Relaxed structures from a DFT study of a Si dangling bond (backed by two Si and one O) near the interface of SiO2 on Si(001) under 1.5% biaxial tension

They can include metastable forms and reference structures, such as a clean host or a free molecule. Learned potentials proposed many of the starting structures, and made any amorphous part.

A reaction's end (H7O69Si133, net moment 1 μB), relaxed in HSE06:
209
Lattice="11.0519 0 0 0 11.0519 0 0.5807 0.1501 29.684" pbc="T T T"
O 2.854 8.298 0.188
O 8.424 2.731 0.3
Si 1.694 7.197 0.633
Si 4.489 4.159 0.695
Si 3.989 9.418 0.653
Si 1.444 1.29 0.772
Si 7.337 1.587 0.792
Si 9.545 3.818 0.838
Si 7.635 7.512 0.788
Si 9.353 9.277 0.768
Si 2.911 5.515 1.882
Si 5.699 8.324 1.929
Si 8.462 5.596 1.987
Si 0.12 8.32 1.995
Si 2.896 11.015 2.032
Si 0.084 2.661 2.116
Si 5.777 2.803 2.092
Si 8.431 11.016 2.086
Si 4.305 1.389 3.334
Si 1.532 4.143 3.295
Si 4.324 6.88 3.268
Si 7.097 4.23 3.406
Si 9.878 6.881 3.373
Si 1.492 9.676 3.382
Si 6.966 9.708 3.386
Si 9.804 1.303 3.468
Si 2.922 8.26 4.639
Si 5.64 0.031 4.74
Si 2.907 2.772 4.662
Si 8.444 2.778 4.721
Si 0.188 5.502 4.705
Si 5.658 5.551 4.71
Si 8.418 8.286 4.657
Si 0.15 11.019 4.776
Si 1.534 1.392 6.042
Si 4.282 4.15 6.029
Si 1.562 6.895 6.029
Si 7.051 6.925 6.04
Si 4.261 9.66 6.027
Si 7.043 1.41 6.057
Si 9.845 4.132 6.051
Si 9.787 9.642 6.055
Si 0.155 2.753 7.401
Si 5.663 2.784 7.38
Si 2.918 5.524 7.394
Si 8.44 5.52 7.359
Si 0.146 8.264 7.359
Si 5.66 8.304 7.379
Si 2.894 11.047 7.372
Si 8.423 11.057 7.387
Si 4.277 1.392 8.693
Si 9.809 1.376 8.744
Si 1.538 4.133 8.731
Si 7.059 4.153 8.719
Si 4.295 6.917 8.74
Si 9.824 6.887 8.703
Si 1.505 9.663 8.706
Si 7.027 9.69 8.728
Si 8.423 8.27 10.015
Si 5.635 11.092 10.05
Si 2.928 2.759 10.065
Si 8.42 2.77 10.082
Si 5.691 5.531 10.066
Si 11.198 5.506 10.051
Si 2.888 8.305 10.065
Si 11.193 11.032 10.068
Si 1.55 1.364 11.391
Si 6.987 1.416 11.418
Si 4.319 4.146 11.409
Si 9.823 4.149 11.417
Si 1.526 6.876 11.391
Si 7.071 6.913 11.407
Si 9.78 9.631 11.367
Si 4.253 9.73 11.396
Si 11.23 2.744 12.699
Si 2.955 5.53 12.735
Si 11.135 8.211 12.696
Si 5.659 8.34 12.663
Si 8.347 11.002 12.654
Si 5.653 2.812 12.842
Si 8.448 5.533 12.78
Si 2.896 11.081 12.815
Si 9.755 1.33 13.886
Si 1.584 4.116 14.047
Si 4.336 6.992 14.035
Si 1.456 9.576 13.988
Si 6.987 9.667 14.073
Si 4.269 1.435 14.225
Si 7.074 4.218 14.186
Si 9.81 6.89 14.171
Si 11.032 10.912 15.206
Si 8.522 2.709 15.333
Si 11.274 5.457 15.402
Si 2.86 8.281 15.358
Si 8.364 8.31 15.449
Si 5.825 5.836 15.471
Si 5.677 11.064 15.488
Si 3.077 3.028 15.574
O 1.035 0.875 15.942
Si 10.272 3.687 16.575
Si 7.394 1.167 16.709
Si 4.255 4.702 16.677
Si 1.808 6.638 16.706
Si 4.096 9.754 16.685
Si 9.508 9.899 16.686
Si 0.823 2.038 17.045
O 2.338 2.634 17.035
Si 6.999 7.23 17.044
O 3.039 5.68 17.231
O 8.467 11.071 17.214
H 3.194 10.681 17.423
O 5.087 4.057 17.922
H 9.853 4.079 17.936
O 6.866 2.063 17.971
O 1.026 7.28 17.986
O 10.122 9.103 17.984
Si 5.479 8.658 18.174
O 11.378 1.281 18.382
Si 6.403 3.462 18.641
O 7.633 4.535 18.66
O 9.652 6.554 18.721
Si 10.729 7.782 18.714
Si 8.081 6.1 18.897
O 6.085 9.943 19.018
O 4.879 7.638 19.321
Si 11.118 1.233 19.968
O 5.94 3.137 20.138
O 11.155 8.256 20.2
O 9.524 1.168 20.317
O 7.819 6.371 20.489
Si 5.791 10.52 20.509
O 0.708 10.896 20.527
O 4.837 0.768 20.572
O 0.74 2.568 20.552
O 3.354 2.898 20.777
Si 4.679 7.778 20.927
Si 4.839 2.333 20.997
O 1.751 4.964 21.142
O 7.211 10.977 21.106
Si 11.095 9.557 21.161
O 3.159 7.327 21.257
O 5.039 9.32 21.319
Si 8.754 0.229 21.404
Si 1.904 3.341 21.355
O 9.532 9.866 21.459
O 5.649 6.807 21.771
Si 7.132 6.197 21.951
Si 2.43 6.119 22.056
O 7.074 4.641 22.426
O 5.333 2.565 22.521
O 0.802 9.231 22.541
O 8.844 0.971 22.823
O 1.683 2.881 22.881
O 3.567 5.327 22.889
O 1.371 6.74 23.101
O 7.883 7.055 23.104
Si 6.31 3.548 23.361
H 2.137 3.328 23.6
Si 0.7 8.091 23.679
O 10.22 7.779 24.012
O 7.315 2.595 24.194
Si 8.208 1.244 24.269
O 5.422 4.385 24.425
Si 4.026 5.182 24.417
Si 8.747 7.336 24.444
O 7.324 10.987 24.704
O 1.43 8.6 25.012
O 2.846 4.285 25.087
O 4.189 6.645 25.068
O 9.459 1.526 25.255
O 8.832 5.94 25.276
O 8.136 8.545 25.359
H 2.914 10.615 25.423
O 5.614 8.895 25.483
Si 7.027 9.699 25.661
O 0.805 2.76 25.869
Si 2.238 9.496 26.09
Si 4.683 7.736 26.159
Si 10.357 2.308 26.342
Si 2.061 3.66 26.353
O 9.573 3.702 26.684
Si 9.113 5.268 26.721
O 3.372 8.501 26.742
O 3.128 2.745 27.156
O 5.383 4.163 27.174
O 1.561 4.903 27.239
O 1.192 10.114 27.172
O 7.004 10.35 27.156
O 5.512 6.863 27.265
O 10.299 6.156 27.419
O 10.593 1.207 27.523
O 5.376 1.445 27.48
O 7.72 5.365 27.538
Si 4.622 2.851 27.773
Si 6.137 5.463 27.818
Si 6.21 0.245 28.21
Si 11.344 10.98 28.206
Si 11.592 5.626 28.256
O 10.28 9.978 28.922
O 1.393 6.771 29.032
H 7.93 7.397 29.042
O 5.187 10.339 29.027
O 7.278 0.972 29.179
O 10.962 4.53 29.25
O 1.246 0.488 29.379
O 4.527 3.121 29.367
O 5.897 5.376 29.424
H 2.26 3.811 29.623
H 2.415 4.543 29.654

A reaction's end (H7O69Si133, net moment 1 μB), relaxed in HSE06:
209
Lattice="11.0519 0 0 0 11.0519 0 0.5807 0.1501 29.684" pbc="T T T"
O 2.855 8.32 0.183
O 8.431 2.752 0.289
H 1.769 4.406 0.446
Si 4.51 4.129 0.638
Si 1.666 7.238 0.58
Si 3.979 9.454 0.639
Si 1.333 1.284 0.726
Si 9.315 9.256 0.742
Si 7.349 1.603 0.783
Si 7.607 7.505 0.79
Si 9.546 3.835 0.859
Si 2.558 5.193 1.473
Si 5.689 8.354 1.915
Si 2.868 0.015 1.989
Si 8.446 5.605 1.993
Si 0.103 8.338 1.974
Si 5.779 2.813 2.087
Si 8.424 11.012 2.069
Si 11.089 2.639 2.153
Si 4.294 1.402 3.316
Si 1.484 4.114 3.31
Si 4.381 6.961 3.317
Si 1.476 9.708 3.348
Si 7.09 4.235 3.407
Si 9.87 6.895 3.362
Si 6.961 9.723 3.379
Si 9.769 1.281 3.478
Si 2.896 8.287 4.622
Si 8.409 8.296 4.649
Si 5.625 0.041 4.726
Si 2.903 2.781 4.657
Si 8.43 2.778 4.723
Si 0.176 5.516 4.7
Si 5.655 5.555 4.715
Si 0.138 11.021 4.777
Si 1.525 1.4 6.036
Si 9.837 4.139 6.045
Si 4.269 4.16 6.028
Si 1.55 6.91 6.019
Si 7.051 6.936 6.041
Si 4.25 9.674 6.02
Si 7.027 1.416 6.054
Si 9.777 9.645 6.056
Si 0.147 2.76 7.396
Si 5.651 2.792 7.378
Si 2.907 5.538 7.386
Si 8.436 5.525 7.359
Si 5.648 8.312 7.371
Si 11.188 8.27 7.359
Si 2.884 11.059 7.37
Si 8.412 11.064 7.382
Si 4.268 1.401 8.694
Si 9.8 1.383 8.739
Si 1.529 4.143 8.725
Si 7.052 4.159 8.716
Si 4.286 6.925 8.735
Si 9.819 6.891 8.705
Si 1.497 9.67 8.704
Si 7.018 9.696 8.724
Si 8.415 8.275 10.012
Si 5.627 11.098 10.047
Si 2.918 2.768 10.063
Si 8.413 2.775 10.079
Si 5.683 5.538 10.063
Si 11.191 5.511 10.052
Si 2.881 8.312 10.063
Si 11.184 11.039 10.065
Si 1.542 1.37 11.388
Si 6.982 1.42 11.416
Si 4.312 4.152 11.408
Si 9.816 4.153 11.416
Si 1.521 6.882 11.39
Si 7.064 6.918 11.405
Si 9.773 9.636 11.364
Si 4.247 9.735 11.395
Si 11.223 2.748 12.699
Si 2.95 5.535 12.735
Si 11.13 8.216 12.694
Si 5.652 8.344 12.662
Si 8.341 11.006 12.654
Si 5.647 2.816 12.84
Si 8.442 5.537 12.779
Si 2.888 11.087 12.812
Si 9.749 1.332 13.889
Si 1.579 4.119 14.045
Si 4.332 6.996 14.035
Si 1.451 9.58 13.987
Si 6.983 9.669 14.073
Si 4.264 1.437 14.223
Si 7.069 4.22 14.185
Si 9.806 6.893 14.169
Si 11.027 10.914 15.208
Si 8.516 2.711 15.335
Si 11.269 5.458 15.402
Si 2.855 8.285 15.358
Si 8.36 8.312 15.448
Si 5.821 5.838 15.47
Si 5.671 11.066 15.487
Si 3.072 3.031 15.571
O 1.031 0.875 15.945
Si 10.269 3.688 16.577
Si 7.387 1.167 16.71
Si 4.25 4.705 16.675
Si 1.803 6.641 16.706
Si 4.095 9.753 16.688
Si 9.504 9.899 16.689
Si 0.822 2.039 17.048
O 2.336 2.637 17.032
Si 7 7.227 17.043
O 3.034 5.683 17.229
O 8.462 11.072 17.214
H 3.194 10.68 17.429
O 5.08 4.056 17.92
H 9.854 4.082 17.938
O 6.856 2.058 17.973
O 1.022 7.282 17.986
O 10.116 9.103 17.988
Si 5.482 8.654 18.172
O 11.385 1.284 18.389
Si 6.395 3.46 18.64
O 7.628 4.529 18.652
O 9.649 6.553 18.723
Si 10.725 7.782 18.717
Si 8.079 6.092 18.897
O 6.094 9.938 19.015
O 4.888 7.632 19.32
Si 11.125 1.229 19.975
O 5.931 3.141 20.138
O 11.153 8.254 20.203
O 9.53 1.165 20.319
O 7.82 6.348 20.492
Si 5.798 10.516 20.505
O 0.713 10.89 20.532
O 4.841 0.762 20.559
O 0.747 2.562 20.564
O 3.356 2.889 20.806
Si 4.689 7.773 20.927
Si 4.844 2.322 21.002
O 1.753 4.963 21.147
O 7.216 10.976 21.103
Si 11.098 9.553 21.169
O 3.167 7.324 21.253
O 5.048 9.315 21.316
Si 8.758 0.227 21.407
Si 1.904 3.341 21.372
O 9.536 9.864 21.466
O 5.657 6.802 21.773
Si 7.134 6.179 21.955
Si 2.441 6.118 22.056
O 7.068 4.626 22.439
O 5.359 2.528 22.523
O 0.806 9.226 22.548
O 8.848 0.973 22.823
O 1.67 2.896 22.9
O 3.579 5.319 22.881
O 1.398 6.744 23.113
O 7.895 7.034 23.102
Si 6.314 3.523 23.372
H 2.093 3.371 23.62
Si 0.711 8.088 23.689
O 10.233 7.756 24.01
O 7.328 2.583 24.215
Si 8.232 1.237 24.28
O 5.401 4.346 24.425
Si 4.028 5.183 24.413
Si 8.764 7.304 24.442
O 7.365 10.972 24.723
O 4.227 6.648 25.047
O 1.424 8.606 25.03
O 2.812 4.343 25.095
O 9.5 1.513 25.25
O 8.853 5.9 25.261
O 8.152 8.508 25.361
O 5.634 8.902 25.484
H 2.901 10.616 25.468
Si 7.062 9.677 25.67
O 0.835 2.762 25.917
Si 4.709 7.733 26.149
Si 2.24 9.481 26.12
Si 10.385 2.282 26.358
Si 2.11 3.648 26.378
O 9.576 3.661 26.702
Si 9.15 5.236 26.709
O 3.391 8.482 26.739
O 3.24 2.715 27.059
O 5.473 4.16 27.13
O 5.548 6.86 27.247
O 1.21 10.078 27.232
O 7.057 10.303 27.176
O 5.47 1.421 27.396
O 1.668 4.834 27.37
O 10.374 6.096 27.362
O 10.614 1.169 27.532
O 7.777 5.386 27.551
Si 4.722 2.829 27.696
Si 6.186 5.466 27.803
Si 6.255 0.231 28.192
Si 11.291 10.909 28.234
Si 0.589 5.629 28.269
O 10.179 9.895 28.86
O 1.359 6.883 28.952
H 7.9 7.39 29.045
O 5.198 10.361 29.012
O 7.301 0.975 29.172
O 4.642 3.07 29.292
O 11.007 4.583 29.316
H 2.527 2.349 29.445
O 5.917 5.376 29.405
O 1.063 0.341 29.533
